Relaxed crystal structures

Bi2UO6 (P-3m1), relaxed in r2SCAN:
{"group": "P-3m1", "cell": {"a": 3.901, "c": 9.487}, "sites": [["U", "1a", 0, 0, 0], ["Bi", "2d", "1/3", "2/3", 0.341], ["O", "2c", 0, 0, 0.2097], ["O", "2d", "1/3", "2/3", 0.0528], ["O", "2d", "1/3", "2/3", 0.5846]]}

BiUO4 (R-3m), relaxed in r2SCAN:
{"group": "R-3m", "cell": {"a": 3.916, "c": 18.458}, "sites": [["U", "3a", 0, 0, 0], ["Bi", "3b", 0, 0, 0.5], ["O", "6c", 0, 0, 0.1161], ["O", "6c", 0, 0, 0.3659]]}

UOTe (P4/nmm), relaxed in r2SCAN:
{"group": "P4/nmm", "origin": 2, "cell": {"a": 4.035, "c": 7.634}, "sites": [["U", "2c", 0.25, 0.25, 0.1618], ["Te", "2c", 0.25, 0.25, 0.6389], ["O", "2a", 0.75, 0.25, 0]]}

Lu2U4O13 (C2/m), relaxed in r2SCAN:
{"group": "C2/m", "cell": {"a": 6.564, "b": 11.117, "c": 6.532, "beta": 107.63}, "sites": [["Lu", "4i", 0.2345, 0, 0.7725], ["U", "8j", 0.2453, 0.1603, 0.252], ["O", "2a", 0, 0, 0], ["O", "4i", 0.4022, 0, 0.1481], ["O", "4i", 0.1454, 0, 0.4038], ["O", "8j", 0.1336, 0.1813, 0.8666], ["O", "8j", 0.1215, 0.3251, 0.3793]]}

U2HfO6 (P21/m), relaxed in r2SCAN:
{"group": "P2_1/m", "cell": {"a": 3.81, "b": 11.262, "c": 5.379, "beta": 93.08}, "sites": [["U", "4f", 0.2486, 0.0847, 0.2543], ["Hf", "2e", 0.7905, 0.25, 0.7542], ["O", "2e", 0.2376, 0.25, 0.0354], ["O", "2e", 0.2585, 0.25, 0.5659], ["O", "4f", 0.2452, 0.5914, 0.4992], ["O", "4f", 0.248, 0.5918, 0.0146]]}

ThU2O6 (Immm), relaxed in r2SCAN:
{"group": "Immm", "cell": {"a": 3.969, "b": 11.49, "c": 5.52}, "sites": [["Th", "2a", 0, 0, 0], ["U", "4g", 0, 0.3312, 0], ["O", "4j", 0.5, 0, 0.2546], ["O", "8l", 0, 0.1703, 0.2489]]}

Lu2U3O10 (C2/m), relaxed in r2SCAN:
{"group": "I2/m", "cell": {"a": 8.378, "b": 5.332, "c": 8.451, "beta": 89.35}, "sites": [["U", "2a", 0, 0, 0], ["U", "4i", 0.1991, 0, 0.4024], ["Lu", "4i", 0.3979, 0, 0.8019], ["O", "8j", 0.1037, 0.248, 0.2021], ["O", "8j", 0.1958, 0.2498, 0.9036], ["O", "4h", 0.5, 0.2542, 0]]}

LuU2O6 (P-1), relaxed in r2SCAN:
{"group": "P-1", "cell": {"a": 6.495, "b": 5.361, "c": 7.556, "alpha": 90.95, "beta": 73.61, "gamma": 67.02}, "sites": [["U", "1a", 0, 0, 0], ["U", "1b", 0, 0, 0.5], ["U", "2i", 0.3306, 0.3333, 0.1711], ["Lu", "2i", 0.6597, 0.6719, 0.3385], ["O", "2i", 0.6654, 0.3922, 0.0841], ["O", "2i", 0.6646, 0.8931, 0.0785], ["O", "2i", 0.0037, 0.2609, 0.2535], ["O", "2i", -0.0021, 0.7627, 0.2458], ["O", "2i", 0.3331, 0.0753, 0.4157], ["O", "2i", 0.3297, 0.5751, 0.4119]]}

LuUO4 (Fddd), relaxed in r2SCAN:
{"group": "Fddd", "origin": 2, "cell": {"a": 7.244, "b": 7.83, "c": 10.593}, "sites": [["Lu", "8a", 0.125, 0.125, 0.125], ["U", "8b", 0.125, 0.125, 0.625], ["O", "32h", 0.107, 0.3634, 0.0002]]}

Lu2U3O10 (P-1), relaxed in r2SCAN:
{"group": "P-1", "cell": {"a": 6.488, "b": 5.351, "c": 6.458, "alpha": 66.55, "beta": 81.37, "gamma": 67.59}, "sites": [["U", "1a", 0, 0, 0], ["U", "2i", 0.6042, 0.7974, 0.7959], ["Lu", "2i", 0.1988, 0.6025, 0.5962], ["O", "2i", 0.3092, 0.1713, 0.9066], ["O", "2i", 0.3038, 0.677, 0.895], ["O", "2i", 0.1124, 0.0633, 0.3055], ["O", "2i", 0.0874, 0.5812, 0.2875], ["O", "2i", 0.5183, 0.7443, 0.5049]]}
